Relaxed structures from a DFT study of these cases:
- H2 adsorbed on a full inhibitor layer of hexanethiol (bound by HexSH → C6H13* + S* + ½ H2; 2.6 per nm²) on bare Mo(110)
- the reaction C6H13* + H2 → C6H14 + H* at a full inhibitor layer of hexanethiol (bound by HexSH → C6H13* + S* + ½ H2; 2.6 per nm²) on bare Mo(110)

They can include metastable forms and reference structures, such as a clean host or a free molecule. Learned potentials proposed many of the starting structures, and made any amorphous part.

A slab (C24H54Mo88S4), relaxed in r2SCAN+rVV10 with the first 44 atoms held:
170
Lattice="12.9631 0 0 -6.1003 11.8623 0 0 0 30" pbc="T T F"
Mo 6.482 0 6
Mo 9.15 0.539 6
Mo 11.819 1.078 6
Mo 1.525 1.618 6
Mo 4.194 2.157 6
Mo 6.863 2.696 6
Mo 9.532 3.235 6
Mo -0.762 3.774 6
Mo 1.906 4.314 6
Mo 4.575 4.853 6
Mo 7.244 5.392 6
Mo -3.05 5.931 6
Mo -0.381 6.47 6
Mo 2.288 7.01 6
Mo 4.957 7.549 6
Mo 7.625 8.088 6
Mo -2.669 8.627 6
Mo 0 9.166 6
Mo 2.669 9.706 6
Mo 5.338 10.245 6
Mo -4.957 10.784 6
Mo -2.288 11.323 6
Mo 0 0 8.223
Mo 2.669 0.539 8.223
Mo 5.338 1.078 8.223
Mo 8.007 1.618 8.223
Mo 10.676 2.157 8.223
Mo 0.381 2.696 8.223
Mo 3.05 3.235 8.223
Mo 5.719 3.774 8.223
Mo 8.388 4.314 8.223
Mo -1.906 4.853 8.223
Mo 0.763 5.392 8.223
Mo 3.431 5.931 8.223
Mo 6.1 6.47 8.223
Mo 8.769 7.01 8.223
Mo -1.525 7.549 8.223
Mo 1.144 8.088 8.223
Mo 3.813 8.627 8.223
Mo 6.482 9.166 8.223
Mo -3.813 9.706 8.223
Mo -1.144 10.245 8.223
Mo 1.525 10.784 8.223
Mo 4.194 11.323 8.223
Mo 11.842 1.093 10.416
Mo 6.903 2.663 10.43
Mo 4.602 4.826 10.428
Mo 2.264 7.018 10.425
Mo 7.592 8.094 10.436
Mo -0.035 9.201 10.402
Mo -2.306 11.329 10.444
Mo 6.467 0.003 10.458
Mo 9.15 0.531 10.481
Mo 1.519 1.631 10.457
Mo 4.199 2.152 10.462
Mo 9.551 3.247 10.459
Mo -0.727 3.767 10.456
Mo 1.917 4.316 10.508
Mo 7.243 5.396 10.462
Mo -3.048 5.935 10.46
Mo -0.384 6.468 10.459
Mo 4.947 7.527 10.47
Mo -2.67 8.624 10.464
Mo 2.664 9.705 10.499
Mo 5.318 10.22 10.49
Mo -4.966 10.783 10.453
Mo 1.051 8.069 12.537
Mo 2.731 0.54 12.591
Mo 5.376 1.112 12.585
Mo 10.667 2.198 12.601
Mo 5.701 3.737 12.589
Mo 8.411 4.264 12.599
Mo -1.827 4.883 12.622
Mo 3.471 5.947 12.623
Mo 6.159 6.458 12.629
Mo 8.749 6.965 12.642
Mo -1.515 7.594 12.606
Mo -3.903 9.686 12.572
Mo 1.516 10.773 12.649
Mo 4.261 11.403 12.61
Mo -6.073 11.829 12.588
Mo 8.021 1.641 12.679
Mo 0.384 2.673 12.692
Mo 3.015 3.221 12.653
Mo 0.821 5.402 12.732
Mo 3.742 8.616 12.724
Mo 6.468 9.132 12.693
Mo -1.162 10.273 12.698
C 9.029 2.761 14.384
S 4.975 5.125 14.379
S -2.659 6.314 14.396
S 2.16 7.022 14.359
C 7.486 10.24 14.386
S 3.142 10.309 14.398
C -1.794 11.849 14.356
C 1.347 3.674 14.483
H -1.406 9.604 14.536
H 3.263 0.367 14.591
H -0.147 2.012 14.596
H 10.145 2.676 14.583
H 5.981 8.586 14.59
H -5.656 11.321 14.642
H 8.83 3.822 14.679
H -4.408 10.057 14.674
H 4.967 0.797 14.761
H 2.403 3.482 14.796
H 1.17 4.72 14.81
H 7.839 0.979 14.908
C 6.577 9.361 15.22
C -1.569 10.576 15.161
C 0.41 2.765 15.261
C 8.326 1.857 15.403
H 5.767 9.962 15.64
H -0.406 3.356 15.688
H 0.434 8.712 15.71
H -2.497 10.289 15.665
H 0.425 11.141 15.655
H 1.874 1.314 15.842
H 8.156 8.042 15.828
H 10.125 0.824 15.896
H 7.502 2.408 15.868
C -0.408 10.626 16.144
H 6.212 6.662 16.164
C 1.097 1.921 16.325
C 7.278 8.519 16.281
H 12.496 0.45 16.361
C 9.31 1.319 16.438
H -1.875 8.273 16.588
H 4.46 8.385 16.566
C 0.054 9.245 16.59
H -0.144 6.492 16.71
H 8.711 5.04 16.782
C 6.382 7.453 16.902
H 2.151 11.377 16.901
H 9.756 2.174 16.961
H 1.614 2.598 17.013
H -0.708 11.238 17.004
C 0.136 1.016 17.082
H 7.646 9.204 17.054
H 8.297 4.614 17.231
H 4.023 6.051 17.315
C -1.016 8.391 17.259
H 0.909 9.352 17.267
C 8.722 0.341 17.442
C 5.032 7.96 17.399
H -4.564 11.293 17.446
H -0.577 1.63 17.647
C -0.486 7.007 17.612
H 6.919 6.982 17.733
H 4.467 11.169 17.768
C 0.837 0.045 18.028
H 7.93 0.826 18.026
C 4.208 6.85 18.038
H -1.252 6.388 18.082
H 5.186 8.776 18.117
H -1.387 8.897 18.158
H 0.364 7.075 18.297
H 3.239 7.217 18.382
H 6.958 11.216 18.442
C 3.677 11.626 18.377
H 2.406 1.347 18.796
H 2.691 9.743 18.782
H 10.254 0.574 18.941
H 4.728 6.414 18.895
C 1.587 0.728 19.165
C 3.11 10.587 19.335
H 0.917 1.373 19.74
H 2.311 11.011 19.948
H -4.087 11.857 19.851
H 3.875 10.194 20.007

A slab (C24H52Mo88S4), relaxed in r2SCAN+rVV10 with the first 44 atoms held:
168
Lattice="12.9631 0 0 -6.1003 11.8623 0 0 0 30" pbc="T T F"
Mo 6.482 0 6
Mo 9.15 0.539 6
Mo 11.819 1.078 6
Mo 1.525 1.618 6
Mo 4.194 2.157 6
Mo 6.863 2.696 6
Mo 9.532 3.235 6
Mo -0.762 3.774 6
Mo 1.906 4.314 6
Mo 4.575 4.853 6
Mo 7.244 5.392 6
Mo -3.05 5.931 6
Mo -0.381 6.47 6
Mo 2.288 7.01 6
Mo 4.957 7.549 6
Mo 7.625 8.088 6
Mo -2.669 8.627 6
Mo 0 9.166 6
Mo 2.669 9.706 6
Mo 5.338 10.245 6
Mo -4.957 10.784 6
Mo -2.288 11.323 6
Mo 0 0 8.223
Mo 2.669 0.539 8.223
Mo 5.338 1.078 8.223
Mo 8.007 1.618 8.223
Mo 10.676 2.157 8.223
Mo 0.381 2.696 8.223
Mo 3.05 3.235 8.223
Mo 5.719 3.774 8.223
Mo 8.388 4.314 8.223
Mo -1.906 4.853 8.223
Mo 0.763 5.392 8.223
Mo 3.431 5.931 8.223
Mo 6.1 6.47 8.223
Mo 8.769 7.01 8.223
Mo -1.525 7.549 8.223
Mo 1.144 8.088 8.223
Mo 3.813 8.627 8.223
Mo 6.482 9.166 8.223
Mo -3.813 9.706 8.223
Mo -1.144 10.245 8.223
Mo 1.525 10.784 8.223
Mo 4.194 11.323 8.223
Mo 11.841 1.093 10.417
Mo 6.905 2.664 10.428
Mo 4.602 4.826 10.425
Mo 2.264 7.019 10.425
Mo 7.591 8.093 10.437
Mo -0.036 9.201 10.402
Mo -2.306 11.33 10.445
Mo 6.467 0.003 10.459
Mo 9.15 0.532 10.481
Mo 1.52 1.632 10.457
Mo 4.199 2.153 10.463
Mo 9.551 3.248 10.46
Mo -0.727 3.767 10.456
Mo 1.917 4.316 10.509
Mo 7.243 5.397 10.463
Mo -3.049 5.935 10.46
Mo -0.384 6.469 10.459
Mo 4.947 7.527 10.469
Mo -2.67 8.624 10.465
Mo 2.664 9.705 10.499
Mo 5.318 10.22 10.491
Mo -4.966 10.783 10.453
Mo 1.049 8.071 12.538
Mo 2.732 0.543 12.591
Mo 5.378 1.112 12.585
Mo 10.668 2.199 12.602
Mo 5.706 3.736 12.585
Mo 8.41 4.264 12.603
Mo -1.827 4.882 12.62
Mo 3.467 5.95 12.619
Mo 6.153 6.455 12.63
Mo 8.745 6.967 12.641
Mo -1.517 7.593 12.608
Mo -3.904 9.688 12.572
Mo 4.261 11.403 12.611
Mo -6.074 11.83 12.587
Mo 8.023 1.641 12.68
Mo 0.387 2.675 12.692
Mo 3.019 3.225 12.658
Mo 0.818 5.403 12.734
Mo 3.743 8.616 12.724
Mo 6.469 9.132 12.693
Mo -1.162 10.274 12.698
Mo 1.517 10.773 12.65
C 9.027 2.758 14.392
S 4.95 5.1 14.375
S -2.669 6.302 14.392
S 2.152 7.016 14.359
C 7.488 10.241 14.383
S 3.145 10.306 14.399
C -1.792 11.852 14.356
C 1.342 3.675 14.486
H -1.413 9.605 14.536
H 3.267 0.373 14.591
H -0.148 2.01 14.595
H 10.143 2.672 14.586
H 5.988 8.584 14.591
H -5.66 11.32 14.642
H 8.829 3.818 14.693
H -4.402 10.066 14.666
H 4.972 0.798 14.76
H 2.398 3.484 14.8
H 1.163 4.719 14.814
H 7.847 0.966 14.908
C 6.594 9.351 15.221
C -1.573 10.578 15.161
C 0.407 2.762 15.262
C 8.327 1.846 15.407
H -0.411 3.35 15.691
H 0.419 8.701 15.718
H 5.788 9.944 15.661
H -2.502 10.295 15.664
H 0.425 11.128 15.661
H 1.875 1.314 15.837
H 8.193 8.037 15.781
H 10.134 0.825 15.895
H 7.499 2.389 15.873
H 6.245 6.646 16.11
C -0.413 10.62 16.148
C 1.096 1.917 16.324
C 7.318 8.497 16.256
H 12.492 0.45 16.354
C 9.314 1.308 16.44
H -1.904 8.282 16.575
H 4.513 8.351 16.619
C 0.035 9.235 16.595
H -0.202 6.48 16.696
C 6.442 7.411 16.869
H 2.169 11.354 16.89
H 9.752 2.164 16.971
H 1.613 2.593 17.013
H 7.692 9.17 17.037
H -0.712 11.235 17.007
C 0.138 1.006 17.078
H 4.091 6.004 17.338
C -1.049 8.387 17.252
H 0.884 9.335 17.28
C 8.736 0.317 17.437
C 5.111 7.907 17.425
H -4.564 11.275 17.411
C -0.537 6.995 17.6
H -0.568 1.615 17.655
H 7.005 6.911 17.666
H 4.49 11.153 17.744
C 0.844 0.022 18.006
H 7.944 0.791 18.03
H -1.313 6.386 18.066
C 4.304 6.788 18.069
H 5.291 8.71 18.152
H -1.422 8.892 18.152
H 0.313 7.048 18.287
H 6.967 11.191 18.42
C 3.701 11.601 18.361
H 3.348 7.153 18.453
H 2.423 1.312 18.774
H 2.735 9.707 18.76
H 10.277 0.549 18.927
H 4.85 6.335 18.9
C 1.607 0.689 19.144
C 3.148 10.552 19.315
H 0.945 1.327 19.735
H -4.061 11.809 19.816
H 2.348 10.966 19.935
H 3.92 10.163 19.982

A slab (C24H52Mo88S4), relaxed in r2SCAN+rVV10 with the first 44 atoms held:
168
Lattice="12.9631 0 0 -6.1003 11.8623 0 0 0 30" pbc="T T F"
Mo 6.482 0 6
Mo 9.15 0.539 6
Mo 11.819 1.078 6
Mo 1.525 1.618 6
Mo 4.194 2.157 6
Mo 6.863 2.696 6
Mo 9.532 3.235 6
Mo -0.762 3.774 6
Mo 1.906 4.314 6
Mo 4.575 4.853 6
Mo 7.244 5.392 6
Mo -3.05 5.931 6
Mo -0.381 6.47 6
Mo 2.288 7.01 6
Mo 4.957 7.549 6
Mo 7.625 8.088 6
Mo -2.669 8.627 6
Mo 0 9.166 6
Mo 2.669 9.706 6
Mo 5.338 10.245 6
Mo -4.957 10.784 6
Mo -2.288 11.323 6
Mo 0 0 8.223
Mo 2.669 0.539 8.223
Mo 5.338 1.078 8.223
Mo 8.007 1.618 8.223
Mo 10.676 2.157 8.223
Mo 0.381 2.696 8.223
Mo 3.05 3.235 8.223
Mo 5.719 3.774 8.223
Mo 8.388 4.314 8.223
Mo -1.906 4.853 8.223
Mo 0.763 5.392 8.223
Mo 3.431 5.931 8.223
Mo 6.1 6.47 8.223
Mo 8.769 7.01 8.223
Mo -1.525 7.549 8.223
Mo 1.144 8.088 8.223
Mo 3.813 8.627 8.223
Mo 6.482 9.166 8.223
Mo -3.813 9.706 8.223
Mo -1.144 10.245 8.223
Mo 1.525 10.784 8.223
Mo 4.194 11.323 8.223
Mo 11.84 1.093 10.414
Mo 6.904 2.663 10.43
Mo 4.603 4.826 10.428
Mo 2.264 7.018 10.424
Mo 7.591 8.095 10.437
Mo -0.036 9.2 10.403
Mo -2.306 11.33 10.445
Mo 6.467 0.002 10.458
Mo 9.15 0.531 10.48
Mo 1.519 1.631 10.456
Mo 4.199 2.153 10.463
Mo 9.55 3.247 10.459
Mo -0.727 3.767 10.455
Mo 1.917 4.316 10.507
Mo 7.243 5.395 10.464
Mo -3.049 5.936 10.461
Mo -0.384 6.469 10.459
Mo 4.947 7.527 10.47
Mo -2.67 8.625 10.466
Mo 2.663 9.704 10.498
Mo 5.318 10.22 10.489
Mo -4.966 10.783 10.453
Mo 1.049 8.07 12.539
Mo 2.735 0.543 12.592
Mo 5.381 1.113 12.587
Mo 10.667 2.2 12.599
Mo 5.703 3.737 12.591
Mo 8.41 4.264 12.604
Mo -1.829 4.882 12.619
Mo 3.471 5.945 12.621
Mo 6.157 6.457 12.63
Mo 8.746 6.97 12.641
Mo -1.516 7.591 12.608
Mo -3.905 9.689 12.575
Mo 1.516 10.774 12.649
Mo 4.259 11.401 12.61
Mo -6.077 11.828 12.586
Mo 8.024 1.64 12.68
Mo 0.385 2.672 12.688
Mo 3.015 3.222 12.656
Mo 0.82 5.403 12.729
Mo 3.743 8.615 12.721
Mo 6.469 9.132 12.695
Mo -1.16 10.271 12.699
C 9.034 2.755 14.392
S 4.968 5.12 14.381
S -2.675 6.299 14.392
S 2.16 7.015 14.357
S 3.143 10.303 14.396
C 7.47 10.262 14.387
C -1.783 11.842 14.352
C 1.323 3.683 14.474
H -1.399 9.598 14.535
H 3.277 0.365 14.593
H -0.123 1.984 14.592
H 10.152 2.677 14.58
H 6.031 8.553 14.597
H 4.987 0.79 14.744
H 8.833 3.813 14.694
H -4.419 10.096 14.671
H -5.691 11.338 14.652
H 2.383 3.512 14.788
H 1.127 4.728 14.798
H 7.875 0.955 14.92
C 6.584 9.361 15.223
C -1.556 10.573 15.161
C 0.403 2.756 15.256
C 8.349 1.839 15.414
H 5.747 9.936 15.627
H -0.43 3.33 15.673
H 0.457 8.706 15.694
H -2.482 10.288 15.669
H 0.443 11.132 15.655
H 10.171 0.837 15.9
H 1.976 1.452 15.869
H 7.52 2.376 15.885
H 8.236 8.157 15.873
H 6.382 6.644 16.137
C -0.39 10.614 16.142
C 1.124 1.959 16.337
C 7.314 8.567 16.302
C 9.345 1.313 16.446
H 4.513 8.236 16.523
H -0.142 6.47 16.645
H -1.859 8.26 16.554
C 0.071 9.229 16.576
H 0.467 1.174 16.729
H 3.96 1.443 16.805
C 6.484 7.432 16.893
H 2.229 11.343 16.895
H 9.774 2.174 16.976
H -0.686 11.22 17.007
H 2.021 3.781 17.07
H 7.61 9.277 17.086
C -1.002 8.364 17.229
H 4.206 5.876 17.256
H 0.922 9.331 17.259
C 8.775 0.317 17.442
H 4.38 3.052 17.383
C 5.093 7.843 17.367
C 1.599 2.855 17.481
C -0.477 6.972 17.558
C 4.009 2.072 17.697
H 7.038 6.985 17.726
H 4.548 11.199 17.784
H 7.966 0.782 18.021
H -1.246 6.35 18.019
C 4.326 6.682 17.985
H 0.729 3.154 18.075
H 5.18 8.664 18.09
H -1.375 8.855 18.136
H 0.376 7.023 18.24
H 3.328 6.989 18.306
H 4.749 1.63 18.366
C 2.649 2.2 18.376
C 3.737 11.63 18.385
H 2.295 1.214 18.697
H 2.81 9.713 18.774
H 4.852 6.276 18.854
H 10.282 0.59 18.957
H 2.76 2.797 19.286
C 3.191 10.571 19.333
H 2.369 10.968 19.934
H 3.958 10.205 20.018

A slab (C18H40Mo88S4), relaxed in r2SCAN+rVV10 with the first 44 atoms held:
150
Lattice="12.9631 0 0 -6.1003 11.8623 0 0 0 30" pbc="T T F"
Mo 6.482 0 6
Mo 9.15 0.539 6
Mo 11.819 1.078 6
Mo 1.525 1.618 6
Mo 4.194 2.157 6
Mo 6.863 2.696 6
Mo 9.532 3.235 6
Mo -0.762 3.774 6
Mo 1.906 4.314 6
Mo 4.575 4.853 6
Mo 7.244 5.392 6
Mo -3.05 5.931 6
Mo -0.381 6.47 6
Mo 2.288 7.01 6
Mo 4.957 7.549 6
Mo 7.625 8.088 6
Mo -2.669 8.627 6
Mo 0 9.166 6
Mo 2.669 9.706 6
Mo 5.338 10.245 6
Mo -4.957 10.784 6
Mo -2.288 11.323 6
Mo 0 0 8.223
Mo 2.669 0.539 8.223
Mo 5.338 1.078 8.223
Mo 8.007 1.618 8.223
Mo 10.676 2.157 8.223
Mo 0.381 2.696 8.223
Mo 3.05 3.235 8.223
Mo 5.719 3.774 8.223
Mo 8.388 4.314 8.223
Mo -1.906 4.853 8.223
Mo 0.763 5.392 8.223
Mo 3.431 5.931 8.223
Mo 6.1 6.47 8.223
Mo 8.769 7.01 8.223
Mo -1.525 7.549 8.223
Mo 1.144 8.088 8.223
Mo 3.813 8.627 8.223
Mo 6.482 9.166 8.223
Mo -3.813 9.706 8.223
Mo -1.144 10.245 8.223
Mo 1.525 10.784 8.223
Mo 4.194 11.323 8.223
Mo 6.46 0.002 10.447
Mo 11.824 1.077 10.425
Mo 1.513 1.618 10.438
Mo 6.886 2.676 10.445
Mo -0.75 3.751 10.426
Mo 7.604 8.103 10.424
Mo -0.011 9.193 10.425
Mo -2.294 11.327 10.448
Mo 9.145 0.535 10.484
Mo 4.19 2.157 10.475
Mo 9.541 3.24 10.467
Mo 1.927 4.323 10.481
Mo 4.607 4.847 10.455
Mo 7.254 5.394 10.454
Mo -3.051 5.938 10.458
Mo -0.378 6.474 10.476
Mo 2.262 7.015 10.462
Mo 4.959 7.519 10.451
Mo -2.658 8.628 10.465
Mo 2.659 9.701 10.48
Mo 5.328 10.238 10.473
Mo -4.962 10.783 10.456
Mo 2.7 0.535 12.604
Mo 5.379 1.088 12.622
Mo 10.677 2.168 12.627
Mo 0.36 2.668 12.582
Mo 2.974 3.195 12.595
Mo 5.698 3.781 12.627
Mo 8.412 4.269 12.602
Mo -1.824 4.861 12.636
Mo 0.75 5.323 12.639
Mo 6.168 6.487 12.607
Mo 8.76 6.977 12.631
Mo -1.501 7.593 12.606
Mo 3.835 8.632 12.602
Mo -3.891 9.693 12.573
Mo 1.488 10.774 12.616
Mo 4.215 11.361 12.629
Mo 6.874 11.837 12.61
Mo 8.027 1.646 12.69
Mo 3.424 5.968 12.728
Mo 1.093 8.062 12.663
Mo 6.488 9.16 12.688
Mo -1.171 10.28 12.718
H 4.626 2.574 13.63
C 9.046 2.751 14.396
S 5.081 5.323 14.408
S -2.656 6.313 14.383
S 1.76 6.55 14.44
S 3.047 10.092 14.359
C 7.467 10.286 14.391
C -1.824 11.82 14.387
H -1.429 9.572 14.541
H 3.247 0.368 14.628
H 10.157 2.68 14.611
H 6.1 8.525 14.607
H 8.823 3.803 14.706
H -4.421 10.124 14.666
H -5.696 11.357 14.677
H 4.957 0.741 14.8
H 7.851 0.941 14.843
C 6.597 9.364 15.227
C -1.607 10.536 15.174
C 8.338 1.806 15.373
H 5.736 9.915 15.61
H -2.537 10.238 15.665
H 0.395 11.064 15.68
H 10.135 0.744 15.833
H 0.356 8.63 15.817
H 7.51 2.331 15.859
H 8.282 8.23 15.92
C -0.456 10.581 16.17
H 6.492 6.666 16.269
C 7.349 8.631 16.335
C 9.32 1.225 16.389
H 4.56 8.2 16.545
H -1.972 8.245 16.62
C -0.038 9.203 16.665
H 2.207 11.245 16.814
H 9.77 2.063 16.936
H -0.271 6.459 16.971
C 6.556 7.498 16.979
H -0.754 11.222 17.009
H 7.628 9.38 17.087
C -1.151 8.401 17.33
C 8.728 0.226 17.369
H 4.336 5.878 17.424
C 5.146 7.882 17.416
H 0.796 9.315 17.366
C -0.661 7.042 17.809
H 7.117 7.122 17.842
H 4.508 11.143 17.774
H 7.899 0.684 17.923
C 4.419 6.732 18.1
H 5.194 8.748 18.088
H -1.567 8.973 18.169
H -1.463 6.466 18.273
C 3.669 11.557 18.346
H 3.408 7.019 18.396
H 0.144 7.151 18.54
H 2.767 9.622 18.708
H 10.179 0.526 18.931
H 4.953 6.403 18.995
C 3.112 10.489 19.277
H 2.262 10.871 19.848
H 3.862 10.14 19.988

A slab (C18H40Mo88S4), relaxed in r2SCAN+rVV10 with the first 44 atoms held:
150
Lattice="12.9631 0 0 -6.1003 11.8623 0 0 0 30" pbc="T T F"
Mo 6.482 0 6
Mo 9.15 0.539 6
Mo 11.819 1.078 6
Mo 1.525 1.618 6
Mo 4.194 2.157 6
Mo 6.863 2.696 6
Mo 9.532 3.235 6
Mo -0.762 3.774 6
Mo 1.906 4.314 6
Mo 4.575 4.853 6
Mo 7.244 5.392 6
Mo -3.05 5.931 6
Mo -0.381 6.47 6
Mo 2.288 7.01 6
Mo 4.957 7.549 6
Mo 7.625 8.088 6
Mo -2.669 8.627 6
Mo 0 9.166 6
Mo 2.669 9.706 6
Mo 5.338 10.245 6
Mo -4.957 10.784 6
Mo -2.288 11.323 6
Mo 0 0 8.223
Mo 2.669 0.539 8.223
Mo 5.338 1.078 8.223
Mo 8.007 1.618 8.223
Mo 10.676 2.157 8.223
Mo 0.381 2.696 8.223
Mo 3.05 3.235 8.223
Mo 5.719 3.774 8.223
Mo 8.388 4.314 8.223
Mo -1.906 4.853 8.223
Mo 0.763 5.392 8.223
Mo 3.431 5.931 8.223
Mo 6.1 6.47 8.223
Mo 8.769 7.01 8.223
Mo -1.525 7.549 8.223
Mo 1.144 8.088 8.223
Mo 3.813 8.627 8.223
Mo 6.482 9.166 8.223
Mo -3.813 9.706 8.223
Mo -1.144 10.245 8.223
Mo 1.525 10.784 8.223
Mo 4.194 11.323 8.223
Mo 6.46 0.002 10.447
Mo 11.824 1.077 10.425
Mo 1.513 1.618 10.438
Mo 6.885 2.676 10.446
Mo -0.75 3.751 10.426
Mo 7.604 8.103 10.423
Mo -0.011 9.193 10.425
Mo -2.294 11.327 10.448
Mo 9.145 0.534 10.484
Mo 4.19 2.157 10.475
Mo 9.541 3.239 10.467
Mo 1.927 4.323 10.481
Mo 4.607 4.847 10.455
Mo 7.254 5.394 10.454
Mo -3.051 5.937 10.458
Mo -0.378 6.474 10.477
Mo 2.262 7.015 10.462
Mo 4.959 7.519 10.451
Mo -2.658 8.629 10.464
Mo 2.659 9.701 10.48
Mo 5.328 10.238 10.473
Mo -4.963 10.783 10.456
Mo 2.7 0.536 12.605
Mo 5.379 1.087 12.622
Mo 10.676 2.168 12.627
Mo 0.359 2.668 12.582
Mo 2.974 3.195 12.594
Mo 5.698 3.78 12.628
Mo 8.413 4.269 12.603
Mo -1.824 4.86 12.636
Mo 0.75 5.322 12.638
Mo 6.168 6.487 12.606
Mo 8.761 6.977 12.63
Mo -1.5 7.593 12.605
Mo 3.836 8.631 12.601
Mo -3.891 9.693 12.571
Mo 1.487 10.774 12.616
Mo 4.214 11.36 12.629
Mo 6.872 11.836 12.61
Mo 8.027 1.646 12.69
Mo 3.425 5.968 12.729
Mo 1.095 8.063 12.665
Mo 6.489 9.159 12.688
Mo -1.171 10.281 12.719
H 4.626 2.574 13.631
C 9.047 2.749 14.397
S 5.082 5.324 14.409
S -2.657 6.312 14.382
S 1.761 6.546 14.439
S 3.045 10.086 14.359
C 7.466 10.285 14.39
C -1.824 11.82 14.39
H -1.442 9.569 14.538
H 3.246 0.369 14.628
H 10.159 2.681 14.61
H 6.112 8.514 14.605
H 8.823 3.801 14.707
H -4.42 10.131 14.661
H -5.704 11.354 14.679
H 4.957 0.739 14.806
H 7.846 0.944 14.847
C 6.608 9.353 15.226
C -1.613 10.533 15.174
C 8.343 1.803 15.377
H 5.746 9.894 15.621
H -2.545 10.239 15.664
H 0.39 11.052 15.682
H 10.137 0.726 15.81
H 0.329 8.613 15.79
H 7.523 2.33 15.873
H 8.314 8.237 15.897
C -0.461 10.567 16.169
H 6.563 6.637 16.256
C 7.378 8.62 16.323
C 9.333 1.211 16.379
H 4.593 8.106 16.529
H -2 8.261 16.639
C -0.047 9.183 16.65
H 2.189 11.25 16.81
H 9.798 2.043 16.922
H -0.333 6.433 16.886
C 6.609 7.47 16.965
H -0.756 11.201 17.015
H 7.652 9.368 17.079
C -1.155 8.383 17.326
H 0.8 9.282 17.337
C 8.747 0.213 17.363
C 5.192 7.825 17.403
H 4.445 5.797 17.466
H 4.511 11.073 17.693
C -0.676 7.002 17.753
H 7.179 7.107 17.828
H 7.947 0.683 17.949
C 4.502 6.671 18.118
H 5.22 8.706 18.055
H -1.472 6.432 18.236
H -1.534 8.94 18.193
C 3.706 11.505 18.299
H 3.484 6.934 18.41
H 0.16 7.075 18.454
H 2.76 9.594 18.674
H 10.26 0.456 18.877
H 5.048 6.384 19.021
C 3.151 10.444 19.239
H 2.336 10.844 19.846
H 3.917 10.064 19.918

A slab (C18H40Mo88S4), relaxed in r2SCAN+rVV10 with the first 44 atoms held:
150
Lattice="12.9631 0 0 -6.1003 11.8623 0 0 0 30" pbc="T T F"
Mo 6.482 0 6
Mo 9.15 0.539 6
Mo 11.819 1.078 6
Mo 1.525 1.618 6
Mo 4.194 2.157 6
Mo 6.863 2.696 6
Mo 9.532 3.235 6
Mo -0.762 3.774 6
Mo 1.906 4.314 6
Mo 4.575 4.853 6
Mo 7.244 5.392 6
Mo -3.05 5.931 6
Mo -0.381 6.47 6
Mo 2.288 7.01 6
Mo 4.956 7.549 6
Mo 7.625 8.088 6
Mo -2.669 8.627 6
Mo 0 9.166 6
Mo 2.669 9.706 6
Mo 5.338 10.245 6
Mo -4.956 10.784 6
Mo -2.288 11.323 6
Mo 0 0 8.223
Mo 2.669 0.539 8.223
Mo 5.338 1.078 8.223
Mo 8.007 1.618 8.223
Mo 10.676 2.157 8.223
Mo 0.381 2.696 8.223
Mo 3.05 3.235 8.223
Mo 5.719 3.774 8.223
Mo 8.388 4.314 8.223
Mo -1.906 4.853 8.223
Mo 0.763 5.392 8.223
Mo 3.431 5.931 8.223
Mo 6.1 6.47 8.223
Mo 8.769 7.01 8.223
Mo -1.525 7.549 8.223
Mo 1.144 8.088 8.223
Mo 3.813 8.627 8.223
Mo 6.482 9.166 8.223
Mo -3.813 9.706 8.223
Mo -1.144 10.245 8.223
Mo 1.525 10.784 8.223
Mo 4.194 11.323 8.223
Mo 11.828 1.081 10.42
Mo 1.516 1.621 10.435
Mo 6.896 2.671 10.44
Mo -0.744 3.754 10.425
Mo 4.602 4.85 10.433
Mo 7.6 8.1 10.431
Mo -0.017 9.195 10.418
Mo -2.298 11.327 10.448
Mo 6.457 0.006 10.457
Mo 9.152 0.536 10.483
Mo 4.188 2.158 10.48
Mo 9.548 3.245 10.467
Mo 1.932 4.322 10.482
Mo 7.249 5.392 10.468
Mo -3.054 5.939 10.456
Mo -0.379 6.474 10.471
Mo 2.258 7.02 10.451
Mo 4.956 7.518 10.462
Mo -2.658 8.628 10.465
Mo 2.661 9.704 10.481
Mo 5.327 10.234 10.476
Mo -4.964 10.784 10.458
Mo 2.731 0.561 12.61
Mo 5.376 1.103 12.608
Mo 10.682 2.18 12.635
Mo 0.373 2.672 12.573
Mo 3.002 3.199 12.593
Mo 5.702 3.774 12.616
Mo 8.439 4.29 12.609
Mo -1.812 4.864 12.63
Mo 0.75 5.339 12.646
Mo 6.149 6.473 12.625
Mo 8.755 6.986 12.632
Mo -1.519 7.598 12.608
Mo 1.084 8.059 12.634
Mo 3.813 8.636 12.62
Mo -3.895 9.698 12.573
Mo 1.499 10.75 12.629
Mo 4.227 11.375 12.618
Mo -6.087 11.843 12.606
Mo 8.055 1.643 12.694
Mo 3.432 5.951 12.703
Mo 6.485 9.153 12.689
Mo -1.151 10.285 12.724
H 6.374 2.277 13.701
C 9.081 2.711 14.423
S 4.991 5.2 14.407
S -2.684 6.281 14.379
S 1.791 6.599 14.422
S 3.095 10.148 14.372
C 7.473 10.289 14.381
C -1.835 11.818 14.389
H -1.355 9.585 14.549
H 3.222 0.33 14.631
H 10.198 2.686 14.617
H 6.081 8.542 14.595
H 8.83 3.759 14.722
H -4.413 10.128 14.654
H -5.692 11.36 14.668
H 4.921 0.76 14.789
H 7.975 0.877 14.953
C 6.608 9.365 15.218
C -1.578 10.544 15.179
C 8.433 1.764 15.448
H 5.759 9.918 15.626
H -2.503 10.21 15.657
H 0.398 11.148 15.722
H 10.27 0.767 15.899
H 7.602 2.275 15.943
H 8.296 8.206 15.859
H 0.471 8.72 15.85
H 6.488 6.646 16.172
C -0.443 10.628 16.193
C 7.369 8.598 16.296
C 9.449 1.236 16.457
H 4.575 8.174 16.546
H -1.867 8.22 16.555
C 0.018 9.263 16.689
C 6.577 7.45 16.912
H 2.332 11.26 16.883
H 9.884 2.088 16.994
H -0.106 6.506 16.956
H -0.781 11.251 17.03
H 7.657 9.323 17.068
C -1.084 8.404 17.299
C 8.876 0.229 17.441
H 4.361 5.835 17.395
C 5.182 7.835 17.395
H 0.817 9.404 17.424
H 7.151 7.035 17.748
C -0.554 7.061 17.783
H 4.648 11.111 17.797
H 8.063 0.688 18.018
C 4.464 6.68 18.079
H 5.256 8.689 18.08
H -1.559 8.946 18.126
H -1.349 6.446 18.208
H 3.462 6.968 18.403
C 3.828 11.532 18.391
H 0.216 7.196 18.548
H 2.891 9.612 18.745
H 10.363 0.487 18.977
H 5.017 6.337 18.957
C 3.268 10.463 19.319
H 2.441 10.855 19.916
H 4.027 10.086 20.008
